Relaxed surfaces of DyCoO3 (Pnma)

Miller indices refer to the conventional cell with roughly a = 5.4 Å, b = 7.4 Å, c = 5.1 Å. A slab's termination, or an adsorbate's site, needn't be the most stable one. Unless it was free, the lattice is the bulk crystal's, which may come from another functional.

A (100) slab (8 Co, 8 Dy and 24 O atoms), relaxed in r2SCAN+U:
40
Lattice="5.1316 0 0 0 7.3614 0 0 0 25.6056" pbc="T T F"
O 1.666 3.841 7.837
O 1.672 7.213 7.84
Dy 2.459 1.845 8.485
O 4.715 5.524 8.597
O 0.333 1.842 8.837
Co 0.134 3.772 8.846
Co 0.137 7.272 8.846
Dy 2.512 5.521 9.014
O 3.576 0.35 9.846
O 3.576 3.336 9.846
O 0.963 7 10.447
O 0.956 4.036 10.453
Dy 4.957 1.84 11.078
O 3.053 5.522 11.272
Co 2.553 3.693 11.439
Co 2.554 7.35 11.437
O 2.036 1.841 11.522
Dy 0.045 5.523 11.885
O 4.095 3.323 12.55
O 4.094 0.358 12.55
O 1.528 4.039 13.079
O 1.529 7.003 13.078
Dy 2.611 1.843 13.743
O 4.602 5.521 14.107
Co 5.119 0.011 14.189
Co 5.12 3.669 14.19
O 0.488 1.84 14.355
Dy 2.391 5.522 14.55
O 3.523 0.358 15.177
O 3.528 3.322 15.18
O 1.01 4.03 15.781
O 1.011 7.016 15.782
Dy 5.076 1.839 16.613
Co 2.7 0.09 16.782
Co 2.702 3.59 16.782
O 2.897 5.522 16.794
O 2.148 1.843 17.029
Dy 5.025 5.524 17.142
O 4.232 0.159 17.791
O 4.237 3.531 17.788

A (100) slab (8 Co, 8 Dy and 24 O atoms, net moment 16 μB), relaxed in r2SCAN+U:
40
Lattice="5.1316 0 0 0 7.3614 0 0 0 25.6056" pbc="T T F"
O 1.71 3.83 7.748
O 1.724 7.216 7.762
O 4.531 5.527 8.29
Dy 2.426 1.839 8.581
Co 0.13 3.835 8.619
Co 0.131 7.202 8.626
O 0.234 1.838 8.726
Dy 2.508 5.521 9.092
O 3.554 0.309 9.824
O 3.56 3.377 9.816
O 0.996 4.067 10.403
O 0.995 6.984 10.409
Dy 4.963 1.84 11.002
O 3.101 5.524 11.301
Co 2.56 3.71 11.44
Co 2.56 7.337 11.444
O 2.035 1.844 11.46
Dy 0.102 5.526 11.913
O 4.125 0.375 12.526
O 4.127 3.309 12.519
O 1.558 4.057 13.1
O 1.563 6.992 13.109
Dy 2.669 1.843 13.716
Co 5.128 0.028 14.189
Co 5.126 3.655 14.182
O 4.601 5.525 14.167
O 0.536 1.842 14.326
Dy 2.397 5.519 14.628
O 3.567 0.388 15.226
O 3.558 3.306 15.218
O 0.985 3.991 15.796
O 0.999 7.057 15.815
Dy 5.074 1.845 16.538
O 2.797 5.507 16.906
Co 2.697 0.146 17.007
Co 2.7 3.514 17.003
Dy 4.993 5.513 17.049
O 1.97 1.852 17.334
O 4.269 0.148 17.88
O 4.305 3.536 17.866

A (100) slab with H added as an adsorbate (8 Co, 8 Dy, 1 H and 24 O atoms, net moment 9 μB), relaxed in r2SCAN+U with the first 12 atoms held:
41
Lattice="5.1316 0 0 0 7.3614 0 0 0 25.6056" pbc="T T F"
O 1.6 3.834 6.532
O 1.595 7.217 6.529
O 4.596 5.524 7.158
Dy 2.386 1.844 7.255
Co 0.013 3.771 7.431
Co 0.013 7.277 7.425
O 0.241 1.844 7.48
Dy 2.415 5.525 7.793
O 3.588 0.333 8.499
O 3.588 3.352 8.501
O 1.037 4.056 9.187
O 1.036 6.989 9.187
Dy 5.02 1.839 9.775
O 3.141 5.523 10.009
O 2.093 1.842 10.196
Co 2.605 3.719 10.183
Co 2.604 7.327 10.185
Dy 0.139 5.525 10.652
O 4.185 0.376 11.271
O 4.187 3.306 11.267
O 1.617 4.055 11.852
O 1.623 6.991 11.858
Dy 2.717 1.844 12.451
Co 0.043 0.038 12.943
Co 0.039 3.648 12.939
O 4.64 5.525 12.895
O 0.599 1.843 13.129
Dy 2.448 5.518 13.352
O 3.605 0.409 13.955
O 3.601 3.271 13.952
O 1.018 4.012 14.596
O 1.032 7.039 14.613
Dy 4.973 1.847 15.313
Co 2.635 0.039 15.721
Co 2.637 3.637 15.724
O 2.867 5.532 15.653
Dy 5.031 5.518 15.904
O 1.996 1.824 16.306
O 4.279 3.534 16.648
O 4.233 0.156 16.654
H 2.238 1.816 17.24

A (100) slab with H added as an adsorbate (8 Co, 8 Dy, 1 H and 24 O atoms, net moment 9 μB), relaxed in r2SCAN+U with the first 12 atoms held:
41
Lattice="5.1316 0 0 0 7.3614 0 0 0 25.6056" pbc="T T F"
O 1.6 3.834 6.532
O 1.595 7.217 6.529
O 4.596 5.524 7.158
Dy 2.386 1.844 7.255
Co 0.013 3.771 7.431
Co 0.013 7.277 7.425
O 0.241 1.844 7.48
Dy 2.415 5.525 7.793
O 3.588 0.333 8.499
O 3.588 3.352 8.501
O 1.037 4.056 9.187
O 1.036 6.989 9.187
Dy 5.014 1.838 9.789
O 3.131 5.524 10.016
O 2.084 1.844 10.233
Co 2.604 3.711 10.189
Co 2.601 7.337 10.187
Dy 0.13 5.519 10.623
O 4.168 0.389 11.288
O 4.179 3.295 11.288
O 1.615 4.054 11.832
O 1.608 7.002 11.828
Dy 2.709 1.849 12.515
O 4.651 5.519 12.834
Co 0.039 0.017 12.946
Co 0.051 3.661 12.954
O 0.569 1.839 13.187
Dy 2.467 5.551 13.243
O 3.599 0.321 13.958
O 3.611 3.353 13.97
O 1.099 4.138 14.557
O 1.059 6.903 14.57
Dy 4.914 1.795 15.4
Co 2.519 3.616 15.711
Co 2.528 0.062 15.777
O 1.99 1.868 15.915
Dy 5.105 5.515 15.994
O 4.262 0.025 16.621
O 4.166 3.606 16.581
O 2.131 5.472 16.675
H 2.558 5.423 17.538

A (100) slab with H added as an adsorbate (8 Co, 8 Dy, 1 H and 24 O atoms, net moment 7 μB), relaxed in r2SCAN+U with the first 12 atoms held:
41
Lattice="5.1316 0 0 0 7.3614 0 0 0 25.6056" pbc="T T F"
O 1.6 3.834 6.532
O 1.595 7.217 6.529
O 4.596 5.524 7.158
Dy 2.386 1.844 7.255
Co 0.013 3.771 7.431
Co 0.013 7.277 7.425
O 0.241 1.844 7.48
Dy 2.415 5.525 7.793
O 3.588 0.333 8.499
O 3.588 3.352 8.501
O 1.037 4.056 9.187
O 1.036 6.989 9.187
Dy 5.016 1.837 9.791
O 3.131 5.523 10.013
O 2.086 1.841 10.236
Co 2.605 3.709 10.182
Co 2.602 7.334 10.19
Dy 0.129 5.523 10.625
O 4.17 0.389 11.297
O 4.176 3.299 11.281
O 1.614 4.039 11.824
O 1.611 6.987 11.833
Dy 2.714 1.848 12.513
O 4.657 5.526 12.839
Co 0.061 0.018 12.955
Co 0.05 3.665 12.95
O 0.577 1.839 13.177
Dy 2.463 5.482 13.25
O 3.592 0.306 13.978
O 3.623 3.345 13.958
O 1.109 6.927 14.528
O 1.102 4.125 14.567
Dy 4.997 1.9 15.41
Co 2.639 0.07 15.626
Co 2.594 3.569 15.79
O 2.029 1.756 15.946
Dy 0.071 5.54 15.998
O 4.232 0.11 16.541
O 4.324 3.683 16.63
O 2.222 5.741 16.636
H 2.683 5.784 17.482

A (100) slab with H added as an adsorbate (8 Co, 8 Dy, 1 H and 24 O atoms, net moment 11 μB), relaxed in r2SCAN+U with the first 12 atoms held:
41
Lattice="5.1316 0 0 0 7.3614 0 0 0 25.6056" pbc="T T F"
O 1.6 3.834 6.532
O 1.595 7.217 6.529
O 4.596 5.524 7.158
Dy 2.386 1.844 7.255
Co 0.013 3.771 7.431
Co 0.013 7.277 7.425
O 0.241 1.844 7.48
Dy 2.415 5.525 7.793
O 3.588 0.333 8.499
O 3.588 3.352 8.501
O 1.037 4.056 9.187
O 1.036 6.989 9.187
Dy 5.025 1.841 9.777
O 3.15 5.52 10.009
O 2.095 1.839 10.223
Co 2.608 3.71 10.178
Co 2.613 7.323 10.187
Dy 0.149 5.529 10.652
O 4.165 3.32 11.244
O 4.195 0.376 11.272
O 1.636 4.06 11.874
O 1.649 6.98 11.852
Dy 2.755 1.836 12.488
Co 0.066 0.03 12.928
Co 0.067 3.64 12.936
O 4.671 5.562 12.951
O 0.625 1.799 13.088
Dy 2.473 5.539 13.371
O 3.657 0.381 13.966
O 3.69 3.302 14.018
O 1.067 4.001 14.62
O 1.09 7.053 14.613
Dy 5.118 1.765 15.304
Co 2.62 3.557 15.743
O 2.871 5.532 15.694
Dy 5.033 5.569 15.749
Co 2.671 0.058 15.79
O 2.1 1.775 16.08
O 4.291 0.141 16.655
O 4.496 3.512 16.8
H 4.318 3.231 17.701

A (100) slab with H added as an adsorbate (8 Co, 8 Dy, 1 H and 24 O atoms, net moment 11 μB), relaxed in r2SCAN+U with the first 12 atoms held:
41
Lattice="5.1316 0 0 0 7.3614 0 0 0 25.6056" pbc="T T F"
O 1.6 3.834 6.532
O 1.595 7.217 6.529
O 4.596 5.524 7.158
Dy 2.386 1.844 7.255
Co 0.013 3.771 7.431
Co 0.013 7.277 7.425
O 0.241 1.844 7.48
Dy 2.415 5.525 7.793
O 3.588 0.333 8.499
O 3.588 3.352 8.501
O 1.037 4.056 9.187
O 1.036 6.989 9.187
Dy 5.024 1.842 9.772
O 3.153 5.525 10.008
O 2.091 1.848 10.233
Co 2.614 3.721 10.196
Co 2.609 7.338 10.175
Dy 0.152 5.519 10.649
O 4.157 0.373 11.221
O 4.208 3.309 11.284
O 1.66 4.063 11.877
O 1.655 6.988 11.888
Dy 2.774 1.851 12.49
Co 0.084 0.036 12.919
O 4.686 5.514 12.925
Co 0.079 3.656 12.961
O 0.638 1.852 13.122
Dy 2.493 5.519 13.403
O 3.701 0.358 13.984
O 3.686 3.285 14.016
O 1.04 4.038 14.588
O 1.164 7.056 14.729
Dy 0.016 1.764 15.335
Co 2.653 3.538 15.725
O 2.935 5.51 15.73
Co 2.7 0.041 15.848
Dy 5.091 5.563 15.865
O 2.12 1.767 16.117
O 4.325 0.152 16.697
O 4.555 3.497 16.85
H 4.359 3.161 17.729

A (100) slab with H added as an adsorbate (8 Co, 8 Dy, 1 H and 24 O atoms, net moment 11 μB), relaxed in r2SCAN+U with the first 12 atoms held:
41
Lattice="5.1316 0 0 0 7.3614 0 0 0 25.6056" pbc="T T F"
O 1.6 3.834 6.532
O 1.595 7.217 6.529
O 4.596 5.524 7.158
Dy 2.386 1.844 7.255
Co 0.013 3.771 7.431
Co 0.013 7.277 7.425
O 0.241 1.844 7.48
Dy 2.415 5.525 7.793
O 3.588 0.333 8.499
O 3.588 3.352 8.501
O 1.037 4.056 9.187
O 1.036 6.989 9.187
Dy 4.989 1.838 9.788
O 3.117 5.55 10.021
Co 2.566 3.724 10.231
Co 2.582 7.337 10.2
O 2.055 1.822 10.256
Dy 0.114 5.54 10.674
O 4.155 0.38 11.289
O 4.121 3.313 11.288
O 1.52 4.067 11.937
O 1.583 6.992 11.877
Dy 2.666 1.839 12.53
Co 5.12 0.043 12.945
O 4.574 5.541 12.94
Co 5.096 3.673 12.983
O 0.524 1.85 13.123
Dy 2.378 5.529 13.403
O 3.566 0.364 13.979
O 3.556 3.303 14.038
O 0.905 4.035 14.611
O 0.976 7.066 14.639
Dy 4.99 1.797 15.321
Co 2.493 3.561 15.746
O 2.755 5.542 15.727
Co 2.548 0.072 15.809
Dy 4.917 5.584 15.801
O 1.96 1.779 16.109
O 4.156 0.17 16.675
O 4.392 3.531 16.839
H 4.217 3.226 17.733

A (100) slab with H added as an adsorbate (8 Co, 8 Dy, 1 H and 24 O atoms, net moment 11 μB), relaxed in r2SCAN+U with the first 12 atoms held:
41
Lattice="5.1316 0 0 0 7.3614 0 0 0 25.6056" pbc="T T F"
O 1.6 3.834 6.532
O 1.595 7.217 6.529
O 4.596 5.524 7.158
Dy 2.386 1.844 7.255
Co 0.013 3.771 7.431
Co 0.013 7.277 7.425
O 0.241 1.844 7.48
Dy 2.415 5.525 7.793
O 3.588 0.333 8.499
O 3.588 3.352 8.501
O 1.037 4.056 9.187
O 1.036 6.989 9.187
Dy 4.988 1.845 9.786
O 3.115 5.503 10.027
Co 2.581 3.712 10.202
Co 2.564 7.324 10.232
O 2.056 1.86 10.256
Dy 0.115 5.5 10.671
O 4.123 0.379 11.295
O 4.149 3.306 11.287
O 1.581 4.056 11.878
O 1.515 6.979 11.933
Dy 2.662 1.868 12.534
O 4.57 5.517 12.946
Co 5.095 0.022 12.957
Co 5.113 3.65 12.965
O 0.524 1.839 13.129
Dy 2.375 5.533 13.402
O 3.536 0.366 13.981
O 3.586 3.3 14.037
O 0.927 4.024 14.583
O 0.956 7.057 14.647
Dy 4.985 1.773 15.324
Co 2.492 3.549 15.743
O 2.741 5.528 15.725
Co 2.54 0.058 15.81
Dy 4.907 5.56 15.781
O 1.961 1.77 16.106
O 4.151 0.145 16.673
O 4.389 3.52 16.832
H 4.228 3.217 17.729

A (100) slab with H added as an adsorbate (8 Co, 8 Dy, 1 H and 24 O atoms, net moment 9 μB), relaxed in r2SCAN+U with the first 12 atoms held:
41
Lattice="5.1316 0 0 0 7.3614 0 0 0 25.6056" pbc="T T F"
O 1.6 3.834 6.532
O 1.595 7.217 6.529
O 4.596 5.524 7.158
Dy 2.386 1.844 7.255
Co 0.013 3.771 7.431
Co 0.013 7.277 7.425
O 0.241 1.844 7.48
Dy 2.415 5.525 7.793
O 3.588 0.333 8.499
O 3.588 3.352 8.501
O 1.037 4.056 9.187
O 1.036 6.989 9.187
Dy 5.026 1.843 9.78
O 3.138 5.523 10.009
O 2.104 1.842 10.21
Co 2.605 3.719 10.184
Co 2.605 7.327 10.182
Dy 0.141 5.519 10.644
O 4.187 0.369 11.26
O 4.181 3.315 11.263
O 1.63 4.056 11.849
O 1.628 6.992 11.842
Dy 2.733 1.849 12.478
Co 0.046 0.038 12.902
Co 0.044 3.65 12.925
O 4.664 5.529 12.933
O 0.585 1.84 13.067
Dy 2.45 5.53 13.342
O 3.631 0.362 13.932
O 3.65 3.306 13.989
O 1.003 4.006 14.536
O 1.051 7.065 14.579
Dy 5.073 1.781 15.279
Co 2.578 3.544 15.692
O 2.807 5.53 15.671
Dy 4.98 5.561 15.689
Co 2.627 0.057 15.759
O 2.04 1.764 16.065
O 4.239 0.14 16.611
O 4.477 3.527 16.775
H 4.315 3.255 17.682

A (100) slab (8 Co, 8 Dy and 24 O atoms, net moment 8 μB), relaxed in r2SCAN+U with the first 12 atoms held:
40
Lattice="5.1316 0 0 0 7.3614 0 0 0 25.6056" pbc="T T F"
O 1.6 3.834 6.532
O 1.595 7.217 6.529
O 4.596 5.524 7.158
Dy 2.386 1.844 7.255
Co 0.013 3.771 7.431
Co 0.013 7.277 7.425
O 0.241 1.844 7.48
Dy 2.415 5.525 7.793
O 3.588 0.333 8.499
O 3.588 3.352 8.501
O 1.037 4.056 9.187
O 1.036 6.989 9.187
Dy 5.021 1.84 9.779
O 3.134 5.523 10.013
O 2.101 1.842 10.198
Co 2.604 3.719 10.184
Co 2.603 7.327 10.184
Dy 0.139 5.522 10.646
O 4.186 0.367 11.263
O 4.186 3.315 11.263
O 1.62 4.049 11.848
O 1.62 6.996 11.848
Dy 2.705 1.841 12.465
Co 0.038 0.037 12.928
Co 0.038 3.646 12.927
O 4.667 5.522 12.913
O 0.568 1.842 13.098
Dy 2.456 5.524 13.332
O 3.602 0.375 13.924
O 3.602 3.309 13.923
O 1.021 4.012 14.61
O 1.021 7.032 14.612
Dy 4.98 1.841 15.318
O 2.805 5.52 15.632
Co 2.579 0.086 15.687
Co 2.577 3.593 15.681
Dy 4.951 5.519 15.855
O 2.03 1.84 15.953
O 4.161 0.148 16.581
O 4.164 3.531 16.58
